Relaxed structures from a DFT study of these cases:
- bis(ethylcyclopentadienyl)ruthenium adsorbed on a full inhibitor layer of ethanol (bound by EtOH + OH* → C2H5O* + H2O; 4.7 per nm²) on amorphous Ta2O5 with 4.7 OH per nm²
- the reaction [C2H5O]* + Ru(EtCp)2 → EtCp* + [C2H5O]Ru(EtCp) (Ru(EtCp)2 = bis(ethylcyclopentadienyl)ruthenium) at a full inhibitor layer of ethanol (bound by EtOH + OH* → C2H5O* + H2O; 4.7 per nm²) on amorphous Ta2O5 with 4.7 OH per nm²
- bis(ethylcyclopentadienyl)ruthenium adsorbed on a full inhibitor layer of ethanol (bound by EtOH + OH* → C2H5O* + H2O; 4.7 per nm²), less one molecule per cell, on amorphous Ta2O5 with 4.7 OH per nm²
- the reaction O-H* + Ru(EtCp)2 → O-Ru(EtCp)* + EtCpH (Ru(EtCp)2 = bis(ethylcyclopentadienyl)ruthenium) at a full inhibitor layer of ethanol (bound by EtOH + OH* → C2H5O* + H2O; 4.7 per nm²), less one molecule per cell, on amorphous Ta2O5 with 4.7 OH per nm²
- the reaction [C2H5O]* + Ru(EtCp)2 → EtCp* + [C2H5O]Ru(EtCp) (Ru(EtCp)2 = bis(ethylcyclopentadienyl)ruthenium) at a full inhibitor layer of ethanol (bound by EtOH + OH* → C2H5O* + H2O; 4.7 per nm²), less one molecule per cell, on amorphous Ta2O5 with 4.7 OH per nm²

They can include metastable forms and reference structures, such as a clean host or a free molecule. Learned potentials proposed many of the starting structures, and made any amorphous part.

A slab (C17H40O65Ta24), relaxed in r2SCAN+rVV10 with the first 49 atoms held:
146
Lattice="11.1278 0 0 -0.443 11.4116 0 0 0 32.5" pbc="T T F"
H 3.724 9.519 6
H 2.882 7.387 6.176
O 2.842 9.295 6.318
O 2.924 6.495 6.567
H 0.595 9.244 6.573
H 1.854 0.684 7.546
O 0.745 9.534 7.479
H 6.773 5.905 7.679
O 9.882 7.999 7.74
O 7.698 6.181 7.752
O 4.599 10.291 7.785
O 2.536 0.328 8.125
O 4.84 5.154 8.054
Ta 2.679 9.712 8.248
Ta 3.183 6.081 8.387
O 7.596 0.341 8.471
O 9.711 10.951 8.577
H 5.228 4.593 8.747
O 1.61 5.16 8.701
O 10.525 2.332 8.774
O 10.202 5.142 8.752
Ta 9.133 6.652 8.841
O 3.209 7.957 8.753
Ta 5.841 0.005 9.033
O 1.934 2.64 8.963
Ta 10.502 9.309 9.037
O 4.866 1.625 9.154
Ta 9.224 1.087 9.33
Ta 0.371 3.85 9.551
O 7.918 2.576 9.663
O 1.227 9.525 9.707
Ta 3.028 1.444 9.814
O 8.508 8.423 9.819
O 3.427 10.754 9.916
O -0.254 7.551 10.129
O 3.652 5.793 10.381
O 8.093 5.995 10.474
O 5.946 4.169 10.618
O 5.814 10.594 10.649
Ta 7.89 4.029 10.814
O 9.86 3.814 10.904
O 9.649 0.663 11.041
O 5.704 8.032 10.97
O 10.435 9.963 11.014
O 1.763 1.004 11.234
O 3.557 2.826 11.165
O 1.224 3.877 11.188
Ta 7.494 7.897 11.373
O 2.809 8.551 11.393
Ta 4.321 4.604 11.55
Ta 0.816 8.413 11.556
Ta 4.371 9.517 11.615
Ta -0.211 11.407 12.205
O 1.253 6.761 12.426
O 7.738 9.412 12.433
O 3.762 11.219 12.484
O -0.065 2.037 12.559
O 8.007 3.501 12.589
Ta 1.926 2.742 12.71
O 10.234 8.111 12.747
O 0.998 9.992 12.721
O 2.911 4.628 12.936
O 5.373 5.473 12.922
O 9.936 5.453 12.945
Ta 10.027 3.6 12.995
O 7.673 6.852 13.018
O 4.777 9.018 13.378
O 3.561 2.31 13.66
O 9.679 11.131 13.665
O 1.611 0.893 13.777
O 0.766 3.942 13.804
Ta 3.461 0.397 14.047
Ta 1.777 5.855 14.073
Ta 9.661 6.99 14.071
Ta 8.202 10.134 14.152
O 6.587 11.094 14.225
Ta 6.464 5.973 14.35
O 2.963 7.288 14.369
O 9.447 3.299 14.808
O 0.134 6.583 14.964
O 8.674 8.488 14.971
O 2.915 10.138 15.014
O 8.318 5.717 15.13
Ta 4.041 8.607 15.216
O 5.585 7.237 15.315
O 4.818 0.823 15.435
O 6.289 4.38 15.388
H 4.002 3.65 15.611
O 2.466 4.994 15.633
O 7.355 2.06 15.83
H -0.281 10.539 15.911
Ta 6.531 0.381 15.991
Ta 8.05 3.834 15.97
O 8.102 10.895 16.11
C 3.188 3.973 16.264
H 10.864 0.764 16.4
H 2.526 3.105 16.403
O 5.457 9.697 16.383
H 0.157 2.923 16.601
C 10.444 11.136 16.732
O 3.164 8.164 16.843
H 7.039 8.454 16.851
H 1.174 8.603 16.928
H 1.587 6.887 17.029
C 9.063 10.665 17.14
H 0.639 4.435 17.312
H 4.429 5.274 17.434
H 9.725 6.048 17.409
C 1.887 7.887 17.359
C 6.289 9.047 17.381
H 9.081 9.591 17.361
C 0.084 3.517 17.518
C 3.738 4.445 17.595
H 0.003 11.047 17.579
C 9.203 5.155 17.723
C 9.782 3.865 17.784
O 6.357 0.574 17.89
H 6.81 9.837 17.918
H 5.139 7.29 17.965
H 3.497 10.75 18.004
H 8.72 11.184 18.042
C 8.741 2.967 18.138
H 4.278 3.63 18.086
C 7.827 5.064 18.063
H 7.116 5.876 18.059
H 3.759 1.087 18.173
H 8.822 1.895 18.221
C 7.542 3.706 18.328
H 2.939 4.782 18.261
C 5.56 8.194 18.397
H 1.735 2.487 18.48
H 6.576 3.281 18.554
C 4.106 0.182 18.676
C 0.701 2.758 18.692
H 0.151 1.837 18.895
C 1.877 7.967 18.872
H 4.748 8.74 18.878
C 5.575 0.311 19.029
H 6.287 7.916 19.167
H 2.148 8.968 19.215
H 2.583 7.253 19.302
H 0.879 7.733 19.251
H 5.495 10.81 19.518
H 3.51 0.039 19.581
H 0.687 3.363 19.601
H 5.728 1.134 19.74

A slab (C24H50O66RuTa24), relaxed in r2SCAN+rVV10 with the first 49 atoms held:
165
Lattice="11.1278 0 0 -0.443 11.4116 0 0 0 30" pbc="T T F"
H 3.724 9.519 6
H 2.882 7.387 6.176
O 2.842 9.295 6.318
O 2.924 6.495 6.567
H 0.595 9.244 6.573
H 1.854 0.684 7.546
O 0.745 9.534 7.479
H 6.773 5.905 7.679
O 9.882 7.999 7.74
O 7.698 6.181 7.752
O 4.599 10.291 7.785
O 2.536 0.328 8.125
O 4.84 5.154 8.054
Ta 2.679 9.712 8.248
Ta 3.183 6.081 8.387
O 7.596 0.341 8.471
O 9.711 10.951 8.577
H 5.228 4.593 8.747
O 1.61 5.16 8.701
O 10.525 2.332 8.774
O 10.202 5.142 8.752
Ta 9.133 6.652 8.841
O 3.209 7.957 8.753
Ta 5.841 0.005 9.033
O 1.934 2.64 8.963
Ta 10.502 9.309 9.037
O 4.866 1.625 9.154
Ta 9.224 1.087 9.33
Ta 0.371 3.85 9.551
O 7.918 2.576 9.663
O 1.227 9.525 9.707
Ta 3.028 1.444 9.814
O 8.508 8.423 9.819
O 3.427 10.754 9.916
O -0.254 7.551 10.129
O 3.652 5.793 10.381
O 8.093 5.995 10.474
O 5.946 4.169 10.618
O 5.814 10.594 10.649
Ta 7.89 4.029 10.814
O 9.86 3.814 10.904
O 9.649 0.663 11.041
O 5.704 8.032 10.97
O 10.435 9.963 11.014
O 1.763 1.004 11.234
O 3.557 2.826 11.165
O 1.224 3.877 11.188
Ta 7.494 7.897 11.373
O 2.809 8.551 11.393
Ta 4.322 4.614 11.559
Ta 0.815 8.396 11.561
Ta 4.37 9.524 11.604
Ta -0.192 11.387 12.213
O 1.239 6.752 12.436
O 7.712 9.41 12.464
O 3.807 11.232 12.5
O -0.036 2.009 12.56
O 8.006 3.501 12.575
Ta 1.954 2.725 12.707
O 10.216 8.094 12.741
O 0.998 9.969 12.725
Ta 10.052 3.585 12.941
O 2.905 4.627 12.937
O 5.373 5.5 12.915
O 9.924 5.432 13.013
O 7.678 6.843 13.027
O 4.802 8.998 13.345
O 3.593 2.346 13.677
O 9.721 11.1 13.699
O 1.678 0.885 13.765
O 0.757 3.921 13.789
Ta 3.543 0.434 14.075
Ta 1.738 5.822 14.091
Ta 9.645 7.014 14.098
Ta 8.198 10.173 14.161
O 6.716 11.33 14.243
O 2.976 7.227 14.345
Ta 6.474 5.954 14.357
O 9.394 3.132 14.707
O 0.134 6.617 14.977
O 8.654 8.501 14.977
O 2.94 10.139 14.969
O 8.332 5.716 15.196
Ta 4.021 8.581 15.151
O 6.33 4.291 15.287
O 5.577 7.187 15.338
O 4.881 0.84 15.476
O 2.371 4.964 15.665
H 4.029 3.784 15.776
H 1.915 2.37 15.942
Ta 8.103 3.777 15.875
Ta 6.587 0.366 16.089
O 5.532 9.694 16.074
O 8.061 10.826 16.166
O 7.404 2.074 16.332
H 11.07 0.212 16.369
C 3.173 4.067 16.397
H 0.691 8.872 16.357
H 6.125 9.115 16.569
C 2.407 2.82 16.807
O 3.245 8.184 16.83
H 3.1 2.089 17.232
H 1.805 6.794 17.194
H 9.364 9.604 17.167
C 10.471 0.254 17.282
H 3.558 4.589 17.284
C 8.944 10.608 17.27
H 10.032 1.25 17.361
C 0.981 8.776 17.405
H 1.635 3.037 17.545
O 8.959 4.224 17.466
H 0.431 4.916 17.475
C 2.112 7.781 17.555
H 9.45 6.204 17.655
H 7.236 6.654 17.745
H 4.564 6.711 17.83
H 1.275 9.76 17.772
O 6.352 0.133 17.946
H 5.426 3.048 17.936
H 0.114 8.433 17.977
H 0.006 0.099 18.137
C 9.571 5.266 18.211
H 3.538 10.384 18.191
H 8.349 10.646 18.188
C -0.096 4.963 18.429
C 6.641 6.79 18.636
H 2.398 7.685 18.61
C 5.215 6.823 18.679
H 5.846 9.704 18.866
C 5.565 3.207 18.995
H 0.023 4.012 18.952
H 0.359 5.749 19.037
C 5.486 10.731 19.015
C 3.976 10.752 19.12
H 7.771 2.994 19.229
H 9.024 5.342 19.153
H 4.067 0.357 19.307
C 6.812 3.18 19.688
H 3.481 3.557 19.738
C 4.537 3.471 19.95
Ru 5.891 5.167 19.909
H 3.644 10.107 19.937
H 5.948 11.117 19.931
C 4.823 7.049 20.035
C 7.124 6.986 19.968
H 8.159 7.04 20.274
H 3.81 7.123 20.404
C 6.003 7.143 20.842
H 9.37 3.411 20.968
C 6.57 3.428 21.077
C 5.158 3.608 21.232
H 8.865 5.001 21.539
C 8.942 3.948 21.816
H 7.002 9.42 22.021
H 5.243 9.484 22.1
C 7.572 3.396 22.188
H 4.652 3.809 22.165
C 6.063 7.482 22.296
H 7.682 2.357 22.523
C 6.126 8.996 22.517
H 9.639 3.859 22.652
H 6.94 7.005 22.744
H 5.187 7.069 22.804
H 7.167 3.949 23.041
H 6.182 9.241 23.579

A slab (C24H50O66RuTa24), relaxed in r2SCAN+rVV10 with the first 49 atoms held:
165
Lattice="11.1278 0 0 -0.443 11.4116 0 0 0 30" pbc="T T F"
H 3.724 9.519 6
H 2.882 7.387 6.176
O 2.842 9.295 6.318
O 2.924 6.495 6.567
H 0.595 9.244 6.573
H 1.854 0.684 7.546
O 0.745 9.534 7.479
H 6.773 5.905 7.679
O 9.882 7.999 7.74
O 7.698 6.181 7.752
O 4.599 10.291 7.785
O 2.536 0.328 8.125
O 4.84 5.154 8.054
Ta 2.679 9.712 8.248
Ta 3.183 6.081 8.387
O 7.596 0.341 8.471
O 9.711 10.951 8.577
H 5.228 4.593 8.747
O 1.61 5.16 8.701
O 10.525 2.332 8.774
O 10.202 5.142 8.752
Ta 9.133 6.652 8.841
O 3.209 7.957 8.753
Ta 5.841 0.005 9.033
O 1.934 2.64 8.963
Ta 10.502 9.309 9.037
O 4.866 1.625 9.154
Ta 9.224 1.087 9.33
Ta 0.371 3.85 9.551
O 7.918 2.576 9.663
O 1.227 9.525 9.707
Ta 3.028 1.444 9.814
O 8.508 8.423 9.819
O 3.427 10.754 9.916
O -0.254 7.551 10.129
O 3.652 5.793 10.381
O 8.093 5.995 10.474
O 5.946 4.169 10.618
O 5.814 10.594 10.649
Ta 7.89 4.029 10.814
O 9.86 3.814 10.904
O 9.649 0.663 11.041
O 5.704 8.032 10.97
O 10.435 9.963 11.014
O 1.763 1.004 11.234
O 3.557 2.826 11.165
O 1.224 3.877 11.188
Ta 7.494 7.897 11.373
O 2.809 8.551 11.393
Ta 4.321 4.613 11.56
Ta 0.816 8.397 11.558
Ta 4.372 9.522 11.604
Ta -0.194 11.388 12.213
O 1.233 6.753 12.429
O 7.71 9.416 12.455
O 3.801 11.226 12.501
O -0.037 2.012 12.562
O 8.012 3.506 12.581
Ta 1.955 2.723 12.709
O 10.206 8.099 12.729
O 0.994 9.969 12.728
Ta 10.058 3.594 12.942
O 2.906 4.622 12.943
O 5.374 5.493 12.916
O 9.94 5.44 13.003
O 7.675 6.842 13.023
O 4.816 8.995 13.339
O 3.59 2.331 13.673
O 9.714 11.103 13.695
O 1.667 0.88 13.772
O 0.763 3.923 13.796
Ta 3.527 0.416 14.076
Ta 1.74 5.832 14.09
Ta 9.643 7.022 14.089
Ta 8.189 10.177 14.153
O 6.699 11.327 14.231
O 3.006 7.211 14.302
Ta 6.474 5.947 14.359
O 9.409 3.16 14.726
O 0.137 6.648 14.968
O 8.645 8.504 14.969
O 2.953 10.112 14.955
Ta 4.036 8.556 15.143
O 8.338 5.697 15.163
O 6.306 4.31 15.323
O 5.596 7.189 15.349
O 4.849 0.829 15.49
O 2.355 5.007 15.687
H 3.845 3.617 15.759
Ta 8.087 3.774 15.875
H 1.56 2.497 15.972
O 5.547 9.681 16.05
Ta 6.567 0.354 16.074
O 8.058 10.841 16.147
H 11.029 0.336 16.241
O 7.384 2.066 16.288
H 0.743 9.175 16.262
C 3.049 4.009 16.401
H 6.169 9.103 16.505
C 2.118 2.887 16.826
O 3.241 8.163 16.813
H 10.705 4.985 17.042
H 9.43 9.698 17.147
C 10.468 0.374 17.177
C 8.979 10.691 17.23
H 9.994 1.355 17.256
H 2.701 2.069 17.26
H 3.521 4.464 17.28
H 1.585 7.074 17.276
C 1.099 9.176 17.294
O 8.829 4.237 17.529
H 9.189 6.926 17.476
C 2.052 8.03 17.549
H 1.585 10.134 17.486
H 1.395 3.231 17.571
O 6.383 0.093 17.928
H 5.441 2.889 17.855
C 10.007 4.974 17.888
H 0.042 0.263 18.006
H 0.241 9.083 17.963
H 3.953 6.376 18.239
H 6.612 6.562 18.231
H 8.413 10.74 18.165
C 9.644 6.379 18.305
H 3.814 9.991 18.419
H 10.545 6.911 18.615
H 2.316 7.989 18.612
H 10.478 4.428 18.711
H 6.256 9.681 18.823
C 5.486 2.894 18.933
C 5.762 10.642 19.026
C 4.567 6.431 19.123
H 8.944 6.356 19.14
C 5.989 6.544 19.114
H 1.76 5.701 19.154
C 4.291 10.421 19.3
H 7.676 3.03 19.353
H 3.333 2.745 19.517
H 3.807 11.368 19.548
C 6.667 2.96 19.73
C 4.368 2.822 19.816
H 6.26 11.097 19.89
Ru 5.412 4.704 20.143
H 4.169 9.725 20.135
C 1.77 5.479 20.223
H 2.093 4.445 20.338
C 4.117 6.431 20.485
C 6.434 6.612 20.47
H 0.747 5.568 20.595
H 7.454 6.71 20.808
H 2.305 7.437 20.939
C 2.704 6.415 20.981
C 6.273 2.939 21.103
C 4.843 2.852 21.166
C 5.281 6.55 21.309
H 6.941 2.982 21.95
H 2.715 6.141 22.041
H 2.996 3.102 22.171
C 3.992 2.705 22.389
H 5.281 6.597 22.389
H 3.853 1.635 22.59
H 4.712 4.444 23.45
C 4.557 3.379 23.632
H 5.517 2.947 23.918
H 3.878 3.267 24.479

A slab (C24H50O66RuTa24), relaxed in r2SCAN+rVV10 with the first 49 atoms held:
165
Lattice="11.1278 0 0 -0.443 11.4116 0 0 0 30" pbc="T T F"
H 3.724 9.519 6
H 2.882 7.387 6.176
O 2.842 9.295 6.318
O 2.924 6.495 6.567
H 0.595 9.244 6.573
H 1.854 0.684 7.546
O 0.745 9.534 7.479
H 6.773 5.905 7.679
O 9.882 7.999 7.74
O 7.698 6.181 7.752
O 4.599 10.291 7.785
O 2.536 0.328 8.125
O 4.84 5.154 8.054
Ta 2.679 9.712 8.248
Ta 3.183 6.081 8.387
O 7.596 0.341 8.471
O 9.711 10.951 8.577
H 5.228 4.593 8.747
O 1.61 5.16 8.701
O 10.525 2.332 8.774
O 10.202 5.142 8.752
Ta 9.133 6.652 8.841
O 3.209 7.957 8.753
Ta 5.841 0.005 9.033
O 1.934 2.64 8.963
Ta 10.502 9.309 9.037
O 4.866 1.625 9.154
Ta 9.224 1.087 9.33
Ta 0.371 3.85 9.551
O 7.918 2.576 9.663
O 1.227 9.525 9.707
Ta 3.028 1.444 9.814
O 8.508 8.423 9.819
O 3.427 10.754 9.916
O -0.254 7.551 10.129
O 3.652 5.793 10.381
O 8.093 5.995 10.474
O 5.946 4.169 10.618
O 5.814 10.594 10.649
Ta 7.89 4.029 10.814
O 9.86 3.814 10.904
O 9.649 0.663 11.041
O 5.704 8.032 10.97
O 10.435 9.963 11.014
O 1.763 1.004 11.234
O 3.557 2.826 11.165
O 1.224 3.877 11.188
Ta 7.494 7.897 11.373
O 2.809 8.551 11.393
Ta 4.323 4.615 11.559
Ta 0.816 8.397 11.56
Ta 4.371 9.523 11.604
Ta -0.195 11.388 12.214
O 1.239 6.749 12.429
O 7.715 9.409 12.463
O 3.801 11.228 12.499
O -0.037 2.01 12.558
O 8.008 3.503 12.577
Ta 1.955 2.722 12.707
O 10.221 8.098 12.744
O 0.999 9.973 12.723
Ta 10.056 3.587 12.941
O 2.909 4.621 12.939
O 5.373 5.51 12.91
O 9.93 5.436 13.008
O 7.683 6.842 13.024
O 4.805 9.001 13.348
O 3.592 2.336 13.674
O 9.718 11.101 13.701
O 1.669 0.886 13.769
O 0.76 3.92 13.791
Ta 3.531 0.423 14.074
Ta 1.736 5.822 14.085
Ta 9.649 7.013 14.097
Ta 8.197 10.168 14.163
O 6.705 11.311 14.243
O 2.981 7.224 14.321
Ta 6.475 5.96 14.353
O 9.406 3.145 14.713
O 0.137 6.617 14.979
O 8.654 8.496 14.976
O 2.928 10.127 14.966
Ta 4.013 8.573 15.146
O 8.333 5.714 15.19
O 6.324 4.294 15.272
O 5.576 7.189 15.338
O 4.87 0.829 15.471
H 4.054 3.809 15.649
O 2.385 4.977 15.661
Ta 8.092 3.775 15.865
Ta 6.575 0.356 16.085
H 1.971 2.407 16.074
O 5.509 9.693 16.096
O 8.05 10.815 16.167
O 7.395 2.066 16.293
C 3.266 4.113 16.342
H 10.992 0.329 16.418
H 0.671 8.863 16.398
H 6.083 9.119 16.618
O 3.229 8.157 16.817
C 2.555 2.879 16.87
H 9.404 9.611 17.123
H 3.295 2.159 17.23
H 3.736 4.67 17.165
H 1.786 6.779 17.213
C 10.408 0.283 17.341
C 8.933 10.588 17.269
H 0.382 4.781 17.372
C 0.984 8.769 17.44
H 9.922 1.249 17.489
O 8.875 4.225 17.489
C 2.109 7.763 17.566
H 1.873 3.114 17.686
H 9.481 6.175 17.668
H 7.284 6.745 17.714
H 1.295 9.753 17.796
O 6.352 0.162 17.947
H 4.616 6.859 17.876
H 5.634 3.104 18.015
H 0.127 8.437 18.033
H 11.091 0.106 18.174
C 9.579 5.226 18.209
H 3.599 10.284 18.238
H 8.333 10.55 18.183
C -0.099 4.838 18.35
C 6.717 6.904 18.619
H 2.418 7.665 18.616
C 5.294 6.965 18.704
H -0.011 3.87 18.848
H 0.43 5.583 18.951
H 5.935 9.784 18.96
C 5.712 3.311 19.072
C 4.006 10.737 19.143
C 5.517 10.795 19.053
H 9.084 5.323 19.178
H 4.039 0.331 19.259
H 7.899 3.123 19.445
H 3.585 3.662 19.673
C 6.914 3.32 19.839
Ru 5.977 5.308 19.94
C 7.242 7.107 19.934
C 4.626 3.599 19.951
H 3.702 10.132 20.001
H 5.947 11.253 19.951
C 4.946 7.213 20.066
H 8.286 7.147 20.207
H 3.945 7.318 20.46
C 6.15 7.294 20.838
C 6.585 3.616 21.2
H 9.397 3.586 21.277
C 5.165 3.786 21.262
H 8.84 5.21 21.68
C 8.907 4.185 22.048
H 7.181 9.582 21.991
H 5.424 9.64 22.114
H 4.601 4.009 22.156
C 6.254 7.639 22.287
C 7.518 3.648 22.369
C 6.319 9.153 22.507
H 7.144 7.165 22.71
H 7.609 2.631 22.773
H 5.394 7.224 22.822
H 9.546 4.173 22.932
H 7.063 4.249 23.162
H 6.4 9.396 23.568

A slab (C10H32O66Ta24), relaxed in r2SCAN+rVV10 with the first 49 atoms held:
132
Lattice="11.1278 0 0 -0.443 11.4116 0 0 0 27.5" pbc="T T F"
H 3.724 9.519 6
H 2.882 7.387 6.176
O 2.842 9.295 6.318
O 2.924 6.495 6.567
H 0.595 9.244 6.573
H 1.854 0.684 7.546
O 0.745 9.534 7.479
H 6.773 5.905 7.679
O 9.882 7.999 7.74
O 7.698 6.181 7.752
O 4.599 10.291 7.785
O 2.536 0.328 8.125
O 4.84 5.154 8.054
Ta 2.679 9.712 8.248
Ta 3.183 6.081 8.387
O 7.596 0.341 8.471
O 9.711 10.951 8.577
H 5.228 4.593 8.747
O 1.61 5.16 8.701
O 10.525 2.332 8.774
O 10.202 5.142 8.752
Ta 9.133 6.652 8.841
O 3.209 7.957 8.753
Ta 5.841 0.005 9.033
O 1.934 2.64 8.963
Ta 10.502 9.309 9.037
O 4.866 1.625 9.154
Ta 9.224 1.087 9.33
Ta 0.371 3.85 9.551
O 7.918 2.576 9.663
O 1.227 9.525 9.707
Ta 3.028 1.444 9.814
O 8.508 8.423 9.819
O 3.427 10.754 9.916
O -0.254 7.551 10.129
O 3.652 5.793 10.381
O 8.093 5.995 10.474
O 5.946 4.169 10.618
O 5.814 10.594 10.649
Ta 7.89 4.029 10.814
O 9.86 3.814 10.904
O 9.649 0.663 11.041
O 5.704 8.032 10.97
O 10.435 9.963 11.014
O 1.763 1.004 11.234
O 3.557 2.826 11.165
O 1.224 3.877 11.188
Ta 7.494 7.897 11.373
O 2.809 8.551 11.393
Ta 4.321 4.613 11.555
Ta 0.816 8.399 11.56
Ta 4.372 9.523 11.612
Ta -0.196 11.392 12.209
O 1.25 6.753 12.436
O 7.722 9.404 12.459
O 3.783 11.222 12.505
O -0.047 2.016 12.553
O 8.004 3.505 12.582
Ta 1.945 2.725 12.708
O 10.232 8.096 12.744
O 1.004 9.978 12.718
O 2.906 4.627 12.934
O 5.368 5.518 12.898
Ta 10.049 3.589 12.952
O 9.937 5.437 12.987
O 7.69 6.839 13.017
O 4.81 9.014 13.364
O 3.564 2.327 13.68
O 9.717 11.1 13.69
O 1.641 0.882 13.772
O 0.756 3.924 13.796
Ta 3.495 0.403 14.077
Ta 1.745 5.825 14.087
Ta 9.653 7.004 14.089
Ta 8.211 10.155 14.168
O 6.664 11.251 14.217
Ta 6.474 5.963 14.338
O 2.937 7.27 14.382
O 9.4 3.164 14.735
O 0.133 6.6 14.975
O 8.673 8.492 14.971
O 2.923 10.121 14.992
O 8.329 5.69 15.163
Ta 4.037 8.572 15.171
O 6.283 4.31 15.285
O 5.602 7.223 15.293
O 4.837 0.864 15.456
O 2.406 4.984 15.649
H 3.881 3.599 15.883
Ta 8.044 3.774 15.859
Ta 6.542 0.348 16.024
H 1.633 2.468 16.062
O 8.09 10.872 16.114
H 11.093 0.255 16.238
O 5.471 9.762 16.185
O 7.356 2.058 16.276
C 3.06 4.041 16.458
H 0.833 8.856 16.564
C 2.095 2.965 16.918
O 3.4 8.13 16.902
H 5.566 9.466 17.098
H 9.409 9.661 17.112
C 10.531 0.304 17.173
C 8.993 10.669 17.202
H 10.109 1.307 17.265
H 3.495 4.565 17.32
H 10.452 5.315 17.263
H 1.95 6.748 17.284
H 2.624 2.217 17.514
H 1.294 3.393 17.526
O 8.692 4.262 17.549
C 1.175 8.738 17.594
C 2.293 7.716 17.667
O 6.437 0.157 17.945
H 0.097 0.144 18.002
C 9.624 5.263 17.98
H 9.108 6.228 17.965
H 1.517 9.709 17.957
H 8.416 10.722 18.129
H 0.33 8.411 18.206
H 5.457 2.64 18.303
H 2.624 7.576 18.702
H 7.662 1.582 18.791
C 6.728 1.048 19.007
C 5.598 2.039 19.204
H 4.664 1.516 19.418
H 10.633 3.959 19.362
C 10.121 4.922 19.364
H 10.824 5.685 19.703
H 6.88 0.455 19.915
H 5.82 2.712 20.035
H 9.292 4.873 20.07

A slab (C24H50O66RuTa24), relaxed in r2SCAN+rVV10 with the first 49 atoms held:
165
Lattice="11.1278 0 0 -0.443 11.4116 0 0 0 30" pbc="T T F"
H 3.724 9.519 6
H 2.882 7.387 6.176
O 2.842 9.295 6.318
O 2.924 6.495 6.567
H 0.595 9.244 6.573
H 1.854 0.684 7.546
O 0.745 9.534 7.479
H 6.773 5.905 7.679
O 9.882 7.999 7.74
O 7.698 6.181 7.752
O 4.599 10.291 7.785
O 2.536 0.328 8.125
O 4.84 5.154 8.054
Ta 2.679 9.712 8.248
Ta 3.183 6.081 8.387
O 7.596 0.341 8.471
O 9.711 10.951 8.577
H 5.228 4.593 8.747
O 1.61 5.16 8.701
O 10.525 2.332 8.774
O 10.202 5.142 8.752
Ta 9.133 6.652 8.841
O 3.209 7.957 8.753
Ta 5.841 0.005 9.033
O 1.934 2.64 8.963
Ta 10.502 9.309 9.037
O 4.866 1.625 9.154
Ta 9.224 1.087 9.33
Ta 0.371 3.85 9.551
O 7.918 2.576 9.663
O 1.227 9.525 9.707
Ta 3.028 1.444 9.814
O 8.508 8.423 9.819
O 3.427 10.754 9.916
O -0.254 7.551 10.129
O 3.652 5.793 10.381
O 8.093 5.995 10.474
O 5.946 4.169 10.618
O 5.814 10.594 10.649
Ta 7.89 4.029 10.814
O 9.86 3.814 10.904
O 9.649 0.663 11.041
O 5.704 8.032 10.97
O 10.435 9.963 11.014
O 1.763 1.004 11.234
O 3.557 2.826 11.165
O 1.224 3.877 11.188
Ta 7.494 7.897 11.373
O 2.809 8.551 11.393
Ta 4.333 4.624 11.556
Ta 0.804 8.402 11.57
Ta 4.363 9.525 11.61
Ta -0.209 11.392 12.219
O -0.038 2.008 12.548
O 1.287 6.777 12.473
O 7.718 9.404 12.462
O 3.81 11.204 12.53
O 8.001 3.501 12.582
Ta 1.957 2.719 12.695
O 0.997 9.983 12.719
O 10.24 8.088 12.755
O 2.917 4.624 12.929
O 9.94 5.437 12.919
O 5.346 5.595 12.878
Ta 10.065 3.584 12.955
O 7.686 6.84 12.999
O 4.763 8.979 13.39
O 3.599 2.326 13.648
O 9.693 11.102 13.698
O 1.659 0.896 13.785
O 0.77 3.922 13.783
Ta 3.519 0.43 14.096
Ta 1.796 5.816 14.094
Ta 9.657 6.944 14.071
Ta 8.212 10.105 14.185
Ta 6.451 6.017 14.338
O 6.584 11.072 14.309
O 2.939 7.236 14.575
O 9.425 3.184 14.718
O 0.123 6.504 14.953
O 8.686 8.448 14.966
O 2.864 10.109 14.966
O 8.29 5.667 15.104
O 6.189 4.352 15.235
Ta 4.066 8.657 15.2
O 5.646 7.321 15.317
O 4.783 0.826 15.538
O 2.379 4.851 15.648
Ta 7.923 3.682 15.747
H 2.262 2.813 15.766
O 7.303 1.966 15.993
Ta 6.46 0.151 16.117
H 0.822 8.756 16.136
O 8.05 10.745 16.162
H -0.404 11.352 16.176
C 2.381 3.686 16.419
O 5.167 9.805 16.464
H 1.974 6.604 16.751
H 3.359 3.59 16.909
H 0.292 3.755 16.917
O 3.302 8.135 17.015
C 10.587 0.112 17.086
H 10.213 1.138 17.055
H 9.353 9.507 17.146
C 0.875 8.4 17.166
C 8.996 10.54 17.209
H 9.952 5.595 17.273
C 1.253 3.708 17.434
C 2.074 7.498 17.36
H -0.036 7.832 17.373
O 8.47 4.169 17.483
H 6.828 8.648 17.506
H 5.144 6.654 17.666
H 0.9 9.267 17.824
H 0.127 0.015 17.946
H 8.412 6.182 17.926
O 6.73 0.466 17.991
H 1.272 2.8 18.043
C 9.128 5.355 17.953
H 1.34 4.573 18.096
H 8.308 1.755 18.245
H 8.472 10.66 18.159
H 2.162 7.169 18.396
C 6.486 8.213 18.436
C 5.541 7.172 18.53
Ru 4.425 9.108 18.54
H 6.136 2.958 18.678
H 4.558 0.618 18.839
C 7.499 1.299 18.823
H 1.881 10.618 18.88
H 10.324 4.273 19.38
C 9.642 5.124 19.354
C 2.793 10.35 19.389
C 3.968 11.12 19.398
C 6.649 2.385 19.454
H 7.964 0.684 19.608
H 6.209 5.412 19.552
H 10.179 6.012 19.696
C 7.291 8.225 19.657
C 5.835 6.416 19.81
H 1.145 8.179 19.899
H 8.061 8.957 19.866
H 7.287 3.071 20.015
H 8.818 4.938 20.043
H 5.905 1.969 20.134
H 2.814 6.306 20.236
C 3.015 9.155 20.176
C 4.959 10.443 20.167
H 5.965 10.775 20.356
H 4.98 6.247 20.47
C 6.928 7.214 20.471
C 1.93 8.241 20.658
C 4.365 9.235 20.654
C 2.37 6.845 21.074
H 4.851 8.511 21.288
H 1.518 6.267 21.435
H 1.462 8.738 21.518
H 9.458 7.633 21.593
C 7.438 6.888 21.833
H 7.706 5.824 21.868
H 3.108 6.884 21.878
C 8.62 7.733 22.286
H 8.351 8.791 22.33
H 6.616 6.987 22.555
H 8.962 7.432 23.277
